Relaxed structures: I222 Ag2BaSnS4(001) on Fm-3m Rb2PbCl6(100)

1 cell of Ag2BaSnS4(001) on 1 of Rb2PbCl6(100), with [010] along [011]; the film is strained by +4.8% and +0.3% in the plane and −2.5% along its normal. The learned potential PET-MAD placed the film on the substrate, for up to three pairs of terminations. DFT then relaxed up to 6 Å on each side of the interface, with the rest of the substrate held and the rest of the film rigid, and the same atoms of each slab alone.

The interface (12 Ag, 6 Ba, 30 Cl, 5 Pb, 10 Rb, 24 S and 6 Sn atoms), relaxed in r2SCAN+rVV10:
93
Lattice="7.1708 0 0 0 7.1708 0 0 0 64" pbc="T T F"
Cl 7.168 7.163 7.238
Rb 7.162 3.581 7.778
Cl 1.781 1.792 9.834
Cl 5.391 1.794 9.841
Cl 1.781 5.362 9.836
Cl 5.391 5.365 9.845
Pb 0.002 7.164 9.798
Cl 0.008 7.168 12.341
Rb 0.004 3.58 12.442
Cl 3.583 3.583 12.401
Rb 3.591 7.167 12.357
Cl 1.794 1.794 14.942
Cl 5.377 1.794 14.942
Pb 3.585 3.585 14.942
Cl 1.794 5.377 14.942
Cl 5.377 5.377 14.942
Cl 0 0 17.479
Rb 3.585 0 17.477
Rb 0 3.585 17.477
Cl 3.585 3.585 17.475
Pb 0 0 20.012
Cl 1.791 1.791 20.012
Cl 5.379 1.791 20.012
Cl 1.791 5.379 20.012
Cl 5.379 5.379 20.012
Cl 0 0 22.546
Rb 3.585 0 22.548
Rb 0 3.585 22.548
Cl 3.585 3.585 22.549
Cl 1.794 1.794 25.083
Cl 5.377 1.794 25.083
Pb 3.585 3.585 25.083
Cl 1.794 5.377 25.083
Cl 5.377 5.377 25.083
Rb 0.008 3.568 27.58
Cl 3.581 3.607 27.625
Cl 0.032 7.085 27.615
Rb 3.6 7.156 27.651
Pb 0.007 0.001 30.147
Cl 1.798 1.783 30.1
Cl 5.41 1.805 30.094
Cl 5.424 5.369 30.219
Cl 1.822 5.421 30.3
Rb 0.115 3.489 32.326
Cl 7.054 0.177 32.813
S 2.611 1.823 34.383
Ag 3.959 7.006 34.447
S 5.244 4.978 34.49
Sn 3.926 3.358 35.678
Ba 0.389 6.966 35.817
S 5.364 1.95 37.06
S 2.505 4.754 37.083
Ag 3.959 6.923 37.411
Ag 0.35 3.35 38.083
S 1.775 1.202 38.36
S 6.129 5.519 38.352
Ba 3.951 3.355 39.688
Sn 0.365 6.942 39.689
S 6.162 1.231 41.042
S 1.739 5.48 41.04
Ag 0.366 3.355 41.195
Ag 3.951 6.938 42.128
S 2.58 1.898 42.281
S 5.327 4.809 42.278
Sn 3.951 3.357 43.634
Ba 0.365 6.941 43.633
S 5.324 1.894 44.985
S 2.577 4.817 44.987
Ag 3.951 6.94 45.14
Ag 0.365 3.353 46.072
S 1.741 1.223 46.223
S 6.165 5.483 46.225
Ba 3.951 3.355 47.578
Sn 0.365 6.942 47.578
S 6.162 1.231 48.932
S 1.739 5.48 48.93
Ag 0.366 3.355 49.084
Ag 3.951 6.938 50.017
S 2.58 1.898 50.17
S 5.327 4.809 50.167
Sn 3.951 3.357 51.523
Ba 0.365 6.941 51.523
S 5.383 1.957 52.858
S 2.513 4.754 52.858
Ag 3.943 6.947 53.255
Ag 0.359 3.36 53.657
S 6.075 5.576 54.145
S 1.815 1.133 54.153
Ba 3.943 3.354 55.348
Sn 0.358 6.938 55.561
Ag 0.354 3.349 56.63
S 6.194 1.383 56.767
S 1.692 5.313 56.759

The strained slab of I222 Ag2BaSnS4(001) alone (12 Ag, 6 Ba, 24 S and 6 Sn atoms), relaxed in r2SCAN+rVV10:
48
Lattice="7.1708 0 0 0 7.1708 0 0 0 35.84" pbc="T T F"
S 2.628 1.732 6.766
S 5.296 4.97 6.771
Ag 3.963 6.937 6.925
Sn 3.964 3.348 7.962
Ba 0.381 6.931 8.156
S 5.42 1.978 9.367
S 2.513 4.715 9.373
Ag 3.967 6.933 9.876
Ag 0.381 3.345 10.282
S 1.811 1.154 10.669
S 6.121 5.535 10.668
Ba 3.968 3.341 12.003
Sn 0.383 6.927 12.004
S 6.18 1.217 13.357
S 1.756 5.465 13.355
Ag 0.384 3.34 13.51
Ag 3.968 6.923 14.443
S 2.598 1.883 14.595
S 5.344 4.794 14.593
Sn 3.968 3.342 15.949
Ba 0.383 6.926 15.948
S 5.342 1.88 17.3
S 2.594 4.802 17.302
Ag 3.969 6.926 17.455
Ag 0.383 3.338 18.387
S 1.759 1.209 18.538
S 6.183 5.468 18.54
Ba 3.968 3.341 19.893
Sn 0.383 6.927 19.893
S 6.18 1.217 21.247
S 1.756 5.465 21.245
Ag 0.384 3.34 21.399
Ag 3.968 6.923 22.332
S 2.598 1.883 22.485
S 5.344 4.794 22.482
Sn 3.968 3.342 23.838
Ba 0.383 6.926 23.837
S 5.401 1.943 25.172
S 2.53 4.739 25.173
Ag 3.961 6.932 25.57
Ag 0.377 3.346 25.971
S 1.832 1.119 26.468
S 6.093 5.561 26.46
Ba 3.96 3.34 27.663
Sn 0.376 6.924 27.876
Ag 0.372 3.335 28.945
S 6.211 1.368 29.081
S 1.71 5.299 29.074
